Relaxed structures from a DFT study of an O vacancy near the interface of Hf0.5Zr0.5O2/SiO2 on Si(001)

They can include metastable forms and reference structures, such as a clean host or a free molecule. Learned potentials proposed many of the starting structures, and made any amorphous part.

A periodic cell (H4Hf17O129Si122Zr16, charge +1, net moment 1 μB), relaxed in r2SCAN:
288
Lattice="10.8885 0 0 0 10.8885 0 1.0861 -0.355 38.0228" pbc="T T T"
O 2.833 2.724 0.152
O 8.299 8.088 0.207
Si 9.431 9.254 0.225
Si 4.014 3.847 0.264
Si 1.572 1.719 0.387
Si 1.986 7.044 0.351
Si 4.098 9.379 0.398
Si 7.493 1.779 0.517
Si 7.184 6.941 0.482
Si 9.171 3.565 0.569
Si 0.225 8.146 1.528
Si 2.817 0.043 1.6
Si 5.665 2.767 1.633
Si 8.464 0.011 1.694
Si 3.01 5.456 1.709
Si 5.621 8.181 1.734
Si 0.083 2.751 1.836
Si 8.304 5.362 1.79
Si 4.262 1.369 2.957
Si 1.546 4.144 3.05
Si 9.776 6.784 2.979
Si 1.517 9.524 2.982
Si 7.023 9.561 3.029
Si 6.916 4.085 3.144
Si 4.326 6.794 3.114
Si 9.766 1.283 3.175
Si 5.621 0.02 4.377
Si 2.92 2.73 4.37
Si 8.339 2.694 4.44
Si 0.204 5.479 4.434
Si 2.9 8.183 4.383
Si 8.395 8.156 4.364
Si 5.634 5.455 4.525
Si 0.244 10.829 4.486
Si 1.596 1.364 5.78
Si 6.972 1.351 5.779
Si 4.243 4.072 5.796
Si 9.725 4.083 5.769
Si 1.559 6.834 5.776
Si 7.048 6.825 5.795
Si 4.277 9.536 5.755
Si 9.727 9.488 5.789
Si 8.355 -0.013 7.121
Si 0.208 2.722 7.138
Si 5.63 2.722 7.144
Si 2.904 5.463 7.141
Si 5.655 8.184 7.14
Si 2.944 0.012 7.163
Si 8.385 5.443 7.167
Si 11.087 8.151 7.168
Si 4.307 1.373 8.529
Si 9.711 1.354 8.479
Si 1.556 4.107 8.499
Si 6.994 4.075 8.502
Si 4.29 6.802 8.495
Si 9.737 6.801 8.542
Si 1.565 9.522 8.501
Si 7.021 9.537 8.511
Si 11.053 -0.026 9.843
Si 5.689 0.02 9.885
Si 8.345 2.701 9.868
Si 2.95 2.778 9.856
Si 5.646 5.441 9.877
Si 11.094 5.438 9.901
Si 2.948 8.175 9.869
Si 8.363 8.169 9.897
Si 1.558 1.372 11.091
Si 9.682 4.079 11.214
Si 1.584 6.818 11.231
Si 6.986 6.807 11.242
Si 4.351 9.528 11.211
Si 7.025 1.354 11.303
Si 4.317 4.101 11.289
Si 9.704 9.533 11.281
Si 2.963 0.079 12.431
Si 11.062 2.651 12.466
Si 2.966 5.515 12.628
Si 8.336 5.45 12.611
Si 11.111 8.171 12.603
Si 8.331 -0.041 12.721
Si 5.68 2.728 12.685
Si 5.681 8.179 12.658
Si 1.533 4.042 13.734
Si 1.668 9.601 13.777
Si 4.282 1.308 13.951
Si 9.786 1.319 13.958
Si 9.736 6.81 13.953
Si 7.012 4.112 14.071
Si 4.252 6.921 14.072
Si 7.006 9.48 14.178
Si 2.634 2.525 15.1
Si 10.946 5.183 15.106
Si 0.564 0.184 15.209
Si 8.733 2.957 15.244
Si 3.282 8.777 15.262
Si 5.103 10.405 15.27
Si 5.848 5.772 15.356
Si 8.255 7.847 15.494
O 1.571 1.399 15.625
O 9.853 4.081 15.698
O 7.07 6.766 15.78
H 0.855 5.817 16.177
O 3.077 3.334 16.431
O 8.204 2.181 16.577
O 11.22 10.257 16.608
H 5.384 -0.046 16.667
O 2.505 8.665 16.725
O 5.098 5.451 16.761
O 8.931 8.109 16.968
Si 1.304 9.375 17.592
O 6.516 3.619 17.868
Si 2.612 3.389 17.988
O 10.048 5.929 17.994
Si 7.875 2.756 18.064
O 1.089 3.993 18.084
Si 5.33 4.681 18.163
Si 9.802 7.517 18.224
O 11.242 8.253 18.255
O 9.253 3.497 18.536
O 2.692 1.902 18.589
O 3.851 4.212 18.665
Si 10.53 4.521 18.67
O 1.99 10.273 18.743
O 7.415 1.592 19.056
O 5.957 5.602 19.332
Si 2.095 0.779 19.577
O 9.015 7.763 19.643
O 0.595 1.296 19.936
O 6.664 10.137 20.03
O 10.78 4.795 20.231
Si 7.538 0.602 20.321
O 9.14 0.312 20.443
O 2.969 0.619 20.919
Si 6.417 5.25 20.851
Si 10.4 1.067 21.092
O 7.873 4.61 21.102
Si 9.241 8.048 21.235
Hf 6.03 8.856 21.372
O 5.338 4.2 21.495
O 6.405 6.729 21.537
O 10.444 8.998 21.533
O 7.12 1.245 21.732
O 3.312 5.794 21.725
O 10.057 2.458 21.924
Zr 9.775 4.522 21.86
O 4.175 8.281 21.947
O 9.382 6.655 22.107
O 7.913 8.646 22.066
O 2.908 3.177 22.22
O 1.583 7.705 22.207
Si 3.945 4.401 22.258
O 11.026 0.314 22.386
Si 3.056 7.216 22.434
O 5.442 10.319 22.654
Hf 3.191 1.081 22.838
O 11.355 4.85 23.194
Zr 0.71 9.255 23.154
O 2.597 10.006 23.328
Zr 7.639 6.695 23.386
Hf 6.625 0.886 23.628
O 4.945 1.984 23.644
O 1.623 1.853 23.775
O 3.887 4.631 23.916
O 6.513 5.066 23.872
Hf 10.465 1.583 23.997
O 8.909 4.914 23.979
O 8.448 2.014 24.062
O 3.379 7.234 24.11
O 5.917 7.664 24.101
Hf 1.889 3.861 24.231
Zr 4.459 9.24 24.193
O 11.516 7.853 24.733
O 10.655 -0.225 24.797
Zr 10.472 6.047 24.825
O 8.778 7.502 24.854
Hf 5.081 5.971 25.042
O 6.257 10.185 24.996
O 3.732 0.372 25.122
Zr 7.558 3.659 25.088
O 11.024 3.127 25.308
O 1.436 5.503 25.549
O 6.623 1.719 25.622
Zr 4.58 2.251 25.806
O 2.736 3.048 25.967
O 5.633 4.074 25.982
Hf 2.195 7.352 26.079
O 3.751 8.802 26.116
O 6.745 6.322 26.387
O 3.824 6.076 26.59
O 8.646 9.796 26.585
O 9.792 6.018 26.704
Hf 10.55 10.486 26.845
Zr 6.831 -0.244 26.885
O 1.476 0.825 26.913
Hf 8.338 7.635 26.862
O 1.288 9.154 26.932
O 8.036 3.804 26.999
Zr 3.037 10.509 26.983
O 9.951 1.516 27.11
Hf 0.949 2.764 27.216
O 4.748 0.897 27.424
O 6.66 8.786 27.759
Zr 6.523 4.971 27.959
O 1.949 6.922 28.118
O 9.973 7.952 28.139
O 7.317 1.166 28.271
O 10.419 3.958 28.288
O 2.271 3.783 28.406
Hf 8.913 2.54 28.478
O 4.927 3.669 28.462
Zr 3.377 5.502 28.579
O 8.002 6.284 28.691
Hf 9.945 5.882 28.857
O 10.613 10.366 28.929
O 5.255 6.401 28.987
O 2.738 9.775 28.976
Zr 0.842 8.537 29.056
Zr 5.632 1.938 29.259
O 0.912 1.885 29.422
O 7.305 3.498 29.48
Hf 5.899 8.28 29.574
O 5.474 10.389 29.696
O 3.77 1.497 29.966
O 11.127 6.897 30.182
Hf 2.359 2.946 30.284
O 9.262 1.906 30.369
O 2.95 5.081 30.468
Hf 3.68 10.348 30.575
Zr 10.883 0.492 30.674
O 9.514 4.697 30.802
O 4.422 8.429 30.942
O 11.739 9.356 30.981
O 5.82 2.554 31.32
Zr 7.903 3.255 31.502
O 1.966 0.874 31.668
O 1.025 3.716 31.694
Si 7.535 8.412 31.752
Si 10.547 4.516 32.019
O 9.055 7.885 31.966
O 3.452 3.347 32.185
O 7.061 4.968 32.159
Hf 11.036 7.857 32.168
O 2.354 7.223 32.331
O 7.396 9.961 32.277
O 9.834 0.093 32.362
Zr 2.48 5.194 32.54
Si 4.811 2.607 32.599
O 7.756 1.694 32.714
O 11.155 5.828 32.721
O 3.229 9.84 32.734
O 6.467 7.609 32.842
Si 8.338 0.209 32.961
Si 2.765 0.475 33.045
O 4.283 1.11 32.977
O 4.695 5.94 33.038
Hf 4.03 7.943 33.018
O 9.742 3.578 33.121
Si 6.347 5.968 33.175
O 5.427 3.326 33.93
O 11.061 8.699 33.968
O 1.94 0.76 34.376
O 2.392 5.207 34.512
O 8.166 0.011 34.589
O 7.131 5.822 34.605
Si 9.958 3.407 34.776
O 3.382 7.635 34.892
O 11.487 2.861 35.129
O 8.783 2.451 35.303
O 9.204 7.429 35.331
O 3.467 2.544 35.415
Si 5.093 2.799 35.444
O 9.587 4.868 35.357
Si 10.688 8.126 35.414
Si 1.942 1.943 35.492
Si 8.439 6.02 35.548
Si 2.405 6.478 35.506
Si 7.776 1.206 35.6
O 6.171 1.571 35.612
O 11.787 7.006 35.804
O 5.417 3.809 36.694
O 10.741 9.222 36.656
O 1.848 1.26 36.97
O 2.831 5.906 36.978
O 8.136 0.756 37.112
O 7.843 5.954 37.066
H 5.835 9.595 37.213
H 10.761 3.652 37.277
O 4.099 7.888 37.961

A periodic cell (H4Hf17O129Si122Zr16, charge +2), relaxed in r2SCAN:
288
Lattice="10.8885 0 0 0 10.8885 0 1.0861 -0.355 38.0228" pbc="T T T"
O 2.831 2.732 0.178
O 8.301 8.093 0.231
Si 9.433 9.256 0.211
Si 4.015 3.852 0.251
Si 1.99 7.043 0.332
Si 1.57 1.722 0.376
Si 4.104 9.383 0.384
Si 7.497 1.782 0.499
Si 7.186 6.94 0.471
Si 9.177 3.57 0.555
Si 0.23 8.146 1.53
Si 2.821 0.046 1.598
Si 5.669 2.769 1.633
Si 8.465 0.016 1.694
Si 3.01 5.459 1.712
Si 5.623 8.185 1.732
Si 0.08 2.755 1.837
Si 8.311 5.361 1.789
Si 4.265 1.372 2.95
Si 1.548 4.146 3.042
Si 9.779 6.786 2.971
Si 1.52 9.528 2.976
Si 7.026 9.563 3.021
Si 6.919 4.088 3.14
Si 4.327 6.799 3.108
Si 9.765 1.286 3.172
Si 5.624 0.023 4.378
Si 2.922 2.731 4.372
Si 8.34 2.699 4.446
Si 0.205 5.48 4.436
Si 2.901 8.188 4.387
Si 8.398 8.158 4.365
Si 5.634 5.457 4.525
Si 0.245 10.831 4.486
Si 1.596 1.366 5.777
Si 6.974 1.352 5.778
Si 4.245 4.074 5.793
Si 9.727 4.086 5.769
Si 1.561 6.835 5.773
Si 7.048 6.827 5.79
Si 4.28 9.54 5.752
Si 9.73 9.49 5.786
Si 8.357 -0.013 7.126
Si 0.21 2.723 7.143
Si 5.631 2.724 7.149
Si 2.906 5.464 7.145
Si 5.657 8.185 7.143
Si 2.945 0.014 7.166
Si 8.385 5.445 7.171
Si 11.088 8.152 7.171
Si 4.307 1.374 8.529
Si 9.712 1.355 8.479
Si 1.558 4.108 8.5
Si 6.996 4.077 8.503
Si 4.293 6.804 8.494
Si 9.737 6.803 8.541
Si 1.567 9.523 8.5
Si 7.022 9.537 8.511
Si 11.054 -0.025 9.849
Si 5.69 0.021 9.891
Si 8.346 2.702 9.877
Si 2.951 2.779 9.864
Si 5.646 5.442 9.884
Si 11.094 5.44 9.906
Si 2.949 8.177 9.875
Si 8.363 8.169 9.903
Si 1.56 1.371 11.093
Si 9.683 4.081 11.215
Si 1.585 6.819 11.231
Si 6.987 6.808 11.246
Si 4.354 9.527 11.213
Si 7.025 1.354 11.306
Si 4.317 4.101 11.293
Si 9.704 9.533 11.283
Si 2.964 0.079 12.443
Si 11.063 2.651 12.477
Si 8.337 5.45 12.623
Si 2.965 5.516 12.635
Si 11.11 8.169 12.61
Si 8.331 -0.042 12.728
Si 5.681 2.729 12.695
Si 5.682 8.18 12.669
Si 1.532 4.046 13.737
Si 1.669 9.596 13.778
Si 4.284 1.308 13.959
Si 9.786 1.316 13.958
Si 9.738 6.809 13.958
Si 7.012 4.111 14.076
Si 4.249 6.924 14.075
Si 7.006 9.481 14.185
Si 2.632 2.53 15.113
Si 10.949 5.185 15.122
Si 0.564 0.18 15.222
Si 8.733 2.952 15.26
Si 3.281 8.779 15.277
Si 5.106 10.411 15.285
Si 5.844 5.771 15.371
Si 8.259 7.846 15.508
O 1.568 1.399 15.616
O 9.855 4.078 15.69
O 7.071 6.765 15.77
H 0.861 5.819 16.189
O 3.072 3.34 16.436
O 8.202 2.174 16.581
O 11.222 10.248 16.61
H 5.395 -0.039 16.679
O 2.501 8.661 16.729
O 5.091 5.457 16.767
O 8.934 8.108 16.972
Si 1.303 9.37 17.608
O 6.516 3.624 17.845
Si 2.607 3.389 18
O 10.045 5.924 17.984
Si 7.868 2.756 18.073
O 1.085 3.994 18.08
Si 5.331 4.68 18.172
Si 9.8 7.509 18.237
O 11.242 8.244 18.257
O 9.251 3.496 18.527
O 2.687 1.897 18.583
O 3.851 4.21 18.666
Si 10.527 4.521 18.678
O 1.993 10.274 18.744
O 7.396 1.596 19.057
O 5.963 5.6 19.331
Si 2.096 0.78 19.586
O 9.009 7.757 19.644
O 0.594 1.295 19.934
O 6.661 10.135 20.027
O 10.777 4.801 20.232
Si 7.532 0.601 20.323
O 9.137 0.32 20.427
O 2.973 0.619 20.919
Si 6.421 5.25 20.856
Si 10.395 1.068 21.089
O 7.876 4.606 21.093
Si 9.239 8.05 21.239
Hf 6.027 8.859 21.378
O 5.338 4.201 21.491
O 6.41 6.731 21.534
O 10.447 8.998 21.519
O 7.12 1.242 21.733
O 3.312 5.792 21.72
O 10.055 2.46 21.918
Zr 9.772 4.522 21.869
O 4.173 8.28 21.939
O 9.38 6.656 22.107
O 7.914 8.652 22.068
O 2.91 3.175 22.217
O 1.582 7.704 22.201
Si 3.944 4.4 22.256
O 11.016 0.312 22.382
Si 3.055 7.215 22.429
O 5.435 10.323 22.654
Hf 3.194 1.081 22.845
Zr 0.708 9.253 23.149
O 11.355 4.851 23.192
O 2.594 10.005 23.324
Zr 7.639 6.7 23.39
Hf 6.624 0.886 23.632
O 4.946 1.988 23.646
O 1.62 1.853 23.771
O 3.885 4.632 23.913
O 6.514 5.069 23.868
Hf 10.463 1.581 23.997
O 8.909 4.914 23.975
O 8.447 2.016 24.059
O 3.378 7.234 24.105
O 5.915 7.667 24.096
Hf 1.889 3.861 24.23
Zr 4.455 9.241 24.193
O 11.516 7.852 24.728
O 10.655 -0.226 24.795
Zr 10.472 6.046 24.826
O 8.781 7.503 24.854
Hf 5.079 5.972 25.037
O 6.254 10.185 24.996
O 3.728 0.374 25.116
Zr 7.557 3.659 25.086
O 11.022 3.128 25.305
O 1.436 5.502 25.548
O 6.623 1.719 25.624
Zr 4.581 2.254 25.808
O 2.734 3.048 25.965
O 5.632 4.076 25.977
Hf 2.194 7.352 26.075
O 3.749 8.802 26.113
O 6.745 6.322 26.382
O 3.824 6.076 26.587
O 8.644 9.796 26.584
O 9.79 6.016 26.703
Hf 10.547 10.486 26.841
Zr 6.828 -0.247 26.885
O 1.473 0.826 26.913
Hf 8.337 7.635 26.861
O 1.285 9.153 26.929
O 8.033 3.803 26.998
Zr 3.034 10.51 26.977
O 9.949 1.517 27.106
Hf 0.945 2.764 27.211
O 4.745 0.895 27.422
O 6.659 8.781 27.756
Zr 6.521 4.97 27.954
O 1.944 6.919 28.114
O 9.972 7.949 28.139
O 7.314 1.163 28.271
O 10.416 3.956 28.289
O 2.269 3.78 28.405
Hf 8.91 2.538 28.474
O 4.924 3.662 28.453
Zr 3.373 5.5 28.571
O 7.999 6.283 28.69
Hf 9.941 5.88 28.853
O 10.61 10.364 28.927
O 5.25 6.396 28.984
Zr 0.841 8.536 29.05
O 2.736 9.77 28.97
Zr 5.63 1.936 29.252
O 0.909 1.883 29.424
O 7.3 3.495 29.479
Hf 5.9 8.273 29.568
O 5.469 10.379 29.689
O 3.77 1.493 29.969
O 11.123 6.897 30.183
Hf 2.358 2.942 30.281
O 9.256 1.903 30.37
O 2.951 5.079 30.466
Hf 3.678 10.342 30.567
Zr 10.88 0.49 30.669
O 9.51 4.694 30.805
O 4.423 8.423 30.943
O 11.741 9.355 30.977
O 5.821 2.548 31.32
Zr 7.901 3.25 31.495
O 1.965 0.873 31.67
O 1.025 3.717 31.692
Si 7.534 8.413 31.75
Si 10.547 4.516 32.017
O 9.052 7.888 31.973
O 3.45 3.346 32.186
O 7.063 4.964 32.163
Hf 11.034 7.854 32.155
O 2.353 7.222 32.33
O 7.391 9.963 32.275
O 9.834 0.09 32.363
Zr 2.479 5.195 32.527
Si 4.81 2.605 32.594
O 7.758 1.698 32.726
O 11.153 5.828 32.722
O 3.234 9.839 32.735
O 6.466 7.609 32.843
Si 8.337 0.208 32.956
Si 2.767 0.473 33.043
O 4.283 1.114 32.993
O 4.695 5.938 33.039
Hf 4.033 7.942 33.008
O 9.747 3.575 33.124
Si 6.346 5.968 33.17
O 5.427 3.327 33.927
O 11.07 8.693 33.966
O 1.942 0.758 34.377
O 2.387 5.201 34.509
O 8.167 0.006 34.589
O 7.13 5.823 34.606
Si 9.96 3.405 34.771
O 3.385 7.634 34.894
O 11.489 2.862 35.14
O 8.793 2.447 35.316
O 9.21 7.426 35.343
O 3.469 2.542 35.432
Si 5.094 2.798 35.434
O 9.588 4.863 35.365
Si 10.695 8.119 35.404
Si 1.943 1.944 35.484
Si 8.441 6.017 35.538
Si 2.408 6.475 35.492
Si 7.778 1.204 35.589
O 6.175 1.576 35.62
O 11.794 7.008 35.822
O 5.417 3.81 36.691
O 10.741 9.222 36.652
O 1.846 1.262 36.971
O 2.839 5.9 36.971
O 8.132 0.749 37.109
O 7.846 5.953 37.065
H 5.839 9.599 37.2
H 10.782 3.672 37.275
O 4.102 7.891 37.967

A periodic cell (H4Hf17O129Si122Zr16), relaxed in r2SCAN:
288
Lattice="10.8885 0 0 0 10.8885 0 1.0861 -0.355 38.0228" pbc="T T T"
O 2.835 2.719 0.128
O 8.296 8.087 0.183
Si 9.43 9.253 0.239
Si 4.015 3.844 0.277
Si 1.576 1.717 0.398
Si 1.984 7.046 0.369
Si 4.093 9.375 0.41
Si 7.49 1.778 0.534
Si 7.182 6.944 0.493
Si 9.165 3.561 0.582
Si 0.222 8.146 1.528
Si 2.813 0.041 1.602
Si 5.661 2.766 1.634
Si 8.463 0.007 1.696
Si 3.009 5.454 1.708
Si 5.619 8.18 1.737
Si 0.085 2.75 1.835
Si 8.3 5.365 1.79
Si 4.26 1.367 2.965
Si 9.773 6.784 2.987
Si 1.515 9.522 2.99
Si 7.02 9.561 3.039
Si 1.545 4.144 3.058
Si 6.915 4.084 3.149
Si 4.327 6.79 3.121
Si 9.768 1.28 3.179
Si 5.618 0.017 4.378
Si 2.918 2.729 4.367
Si 8.339 2.691 4.435
Si 0.204 5.48 4.433
Si 2.899 8.179 4.38
Si 8.393 8.156 4.362
Si 5.635 5.453 4.525
Si 0.244 10.829 4.486
Si 1.597 1.364 5.784
Si 6.971 1.351 5.781
Si 4.241 4.071 5.799
Si 9.723 4.082 5.77
Si 1.558 6.835 5.78
Si 7.048 6.826 5.799
Si 4.274 9.533 5.76
Si 9.725 9.488 5.792
Si 8.354 -0.013 7.116
Si 0.207 2.722 7.132
Si 5.629 2.721 7.139
Si 2.903 5.463 7.136
Si 5.654 8.183 7.136
Si 2.943 0.011 7.159
Si 8.385 5.442 7.162
Si 11.086 8.151 7.164
Si 4.307 1.372 8.529
Si 9.711 1.354 8.479
Si 1.555 4.108 8.498
Si 6.993 4.075 8.502
Si 4.288 6.801 8.495
Si 9.737 6.8 8.542
Si 1.564 9.521 8.502
Si 7.02 9.538 8.511
Si 11.053 -0.026 9.836
Si 2.95 2.778 9.847
Si 5.689 0.02 9.878
Si 8.345 2.702 9.859
Si 5.645 5.441 9.869
Si 11.093 5.438 9.895
Si 2.947 8.175 9.863
Si 8.363 8.17 9.889
Si 1.557 1.374 11.088
Si 9.681 4.077 11.211
Si 1.583 6.817 11.229
Si 6.986 6.807 11.238
Si 4.349 9.53 11.21
Si 7.026 1.356 11.299
Si 4.316 4.101 11.285
Si 9.704 9.533 11.279
Si 2.963 0.08 12.419
Si 11.061 2.652 12.454
Si 2.966 5.514 12.621
Si 8.336 5.453 12.597
Si 5.679 8.179 12.646
Si 11.111 8.173 12.595
Si 8.332 -0.039 12.712
Si 5.68 2.729 12.675
Si 1.533 4.039 13.73
Si 1.667 9.606 13.773
Si 4.281 1.309 13.944
Si 9.735 6.812 13.947
Si 9.786 1.323 13.956
Si 7.012 4.115 14.063
Si 4.255 6.919 14.069
Si 7.006 9.48 14.171
Si 2.635 2.52 15.088
Si 10.942 5.183 15.091
Si 0.565 0.189 15.196
Si 8.733 2.964 15.228
Si 3.284 8.777 15.246
Si 5.852 5.772 15.341
Si 5.1 10.402 15.257
Si 8.251 7.848 15.48
O 1.575 1.399 15.634
O 9.851 4.086 15.706
O 7.069 6.768 15.789
H 0.849 5.816 16.167
O 3.083 3.329 16.426
O 8.202 2.192 16.57
O 11.217 10.264 16.605
H 5.375 -0.049 16.657
O 2.507 8.668 16.721
O 5.109 5.442 16.755
O 8.927 8.109 16.965
Si 1.304 9.378 17.575
O 6.519 3.615 17.901
Si 2.617 3.389 17.976
O 10.049 5.932 18.003
Si 7.882 2.755 18.055
O 1.094 3.994 18.087
Si 5.331 4.682 18.156
Si 9.802 7.523 18.212
O 11.242 8.259 18.253
O 9.258 3.494 18.543
O 2.694 1.907 18.594
O 3.852 4.213 18.663
Si 10.534 4.521 18.66
O 1.986 10.272 18.741
O 7.438 1.579 19.047
O 5.948 5.609 19.333
Si 2.092 0.778 19.566
O 9.021 7.767 19.643
O 0.592 1.296 19.935
O 6.666 10.137 20.035
O 10.782 4.79 20.229
Si 7.542 0.604 20.319
O 9.14 0.304 20.468
Si 6.413 5.249 20.845
O 2.962 0.619 20.916
Si 10.406 1.066 21.094
O 7.871 4.613 21.106
Si 9.242 8.046 21.233
Hf 6.031 8.851 21.366
O 5.338 4.199 21.497
O 6.4 6.724 21.541
O 10.438 8.999 21.551
O 7.112 1.252 21.727
O 3.312 5.795 21.728
Zr 9.777 4.521 21.85
O 10.061 2.455 21.93
O 4.176 8.282 21.954
O 9.385 6.653 22.108
O 7.91 8.639 22.066
O 2.905 3.179 22.221
O 1.584 7.706 22.212
Si 3.943 4.4 22.257
O 11.043 0.317 22.387
Si 3.057 7.217 22.437
O 5.449 10.313 22.654
Hf 3.187 1.08 22.83
O 11.354 4.847 23.197
Zr 0.711 9.257 23.159
O 2.602 10.006 23.331
Zr 7.639 6.688 23.382
Hf 6.625 0.886 23.622
O 4.941 1.979 23.641
O 1.627 1.854 23.781
O 3.887 4.629 23.917
O 6.513 5.061 23.876
Hf 10.468 1.585 23.997
O 8.908 4.913 23.983
O 8.449 2.01 24.063
O 3.379 7.232 24.114
O 5.918 7.659 24.107
Hf 1.89 3.862 24.233
Zr 4.463 9.238 24.194
O 11.515 7.855 24.738
O 10.656 -0.223 24.799
Zr 10.471 6.048 24.824
O 8.775 7.499 24.854
Hf 5.082 5.969 25.045
O 6.26 10.185 24.996
O 3.735 0.369 25.129
Zr 7.559 3.657 25.09
O 11.025 3.124 25.312
O 1.436 5.503 25.549
O 6.622 1.719 25.619
Zr 4.58 2.246 25.804
O 2.738 3.049 25.971
O 5.633 4.071 25.986
Hf 2.196 7.351 26.083
O 3.753 8.8 26.119
O 6.745 6.322 26.39
O 3.824 6.074 26.592
O 8.649 9.796 26.586
O 9.794 6.02 26.704
Hf 10.553 10.485 26.849
Zr 6.833 -0.242 26.884
O 1.479 0.824 26.915
Hf 8.339 7.633 26.863
O 1.291 9.154 26.936
O 8.037 3.804 27
Zr 3.04 10.506 26.988
O 9.954 1.515 27.115
Hf 0.952 2.762 27.221
O 4.751 0.898 27.425
O 6.66 8.79 27.761
Zr 6.526 4.97 27.963
O 1.953 6.925 28.121
O 9.975 7.953 28.14
O 7.319 1.169 28.27
O 10.421 3.959 28.287
O 2.273 3.786 28.407
Hf 8.916 2.541 28.482
O 4.929 3.673 28.47
Zr 3.381 5.504 28.586
O 8.006 6.284 28.69
Hf 9.948 5.883 28.86
O 10.615 10.367 28.931
O 5.259 6.404 28.989
O 2.739 9.778 28.982
Zr 0.843 8.537 29.063
Zr 5.634 1.939 29.265
O 0.915 1.887 29.42
O 7.309 3.499 29.482
Hf 5.898 8.285 29.578
O 5.477 10.397 29.703
O 3.77 1.502 29.963
O 11.13 6.897 30.181
Hf 2.36 2.95 30.289
O 9.267 1.907 30.369
O 2.951 5.082 30.47
Hf 3.683 10.353 30.583
Zr 10.885 0.493 30.679
O 9.517 4.699 30.801
O 4.422 8.434 30.942
O 11.735 9.356 30.985
O 5.818 2.561 31.321
Zr 7.904 3.259 31.51
O 1.967 0.874 31.666
O 1.025 3.716 31.696
Si 7.537 8.41 31.755
Si 10.547 4.516 32.022
O 9.056 7.881 31.96
O 3.451 3.348 32.187
O 7.059 4.972 32.158
Hf 11.037 7.859 32.181
O 2.353 7.223 32.331
O 7.401 9.96 32.275
O 9.834 0.096 32.362
Si 4.812 2.609 32.605
Zr 2.48 5.194 32.553
O 7.753 1.691 32.703
O 11.156 5.829 32.722
O 3.226 9.84 32.735
O 6.468 7.61 32.842
Si 8.337 0.209 32.966
Si 2.764 0.476 33.049
O 4.284 1.106 32.963
O 4.695 5.943 33.037
Hf 4.027 7.943 33.029
O 9.738 3.579 33.119
Si 6.348 5.969 33.181
O 5.428 3.325 33.933
O 11.052 8.705 33.971
O 1.937 0.762 34.374
O 2.397 5.213 34.515
O 8.162 0.013 34.589
O 7.13 5.822 34.606
Si 9.957 3.407 34.782
O 3.379 7.636 34.89
O 11.489 2.862 35.12
O 8.78 2.446 35.289
O 9.201 7.428 35.319
O 3.466 2.544 35.399
O 9.582 4.869 35.352
Si 10.681 8.131 35.424
Si 1.942 1.942 35.501
Si 5.093 2.801 35.456
Si 2.403 6.48 35.521
Si 7.775 1.204 35.612
O 6.17 1.568 35.605
Si 8.436 6.022 35.559
O 11.782 7.004 35.786
O 5.419 3.81 36.696
O 10.743 9.222 36.659
O 1.85 1.257 36.969
O 2.826 5.91 36.984
O 8.141 0.758 37.115
O 7.839 5.957 37.069
H 5.83 9.592 37.223
H 10.74 3.635 37.278
O 4.097 7.885 37.954
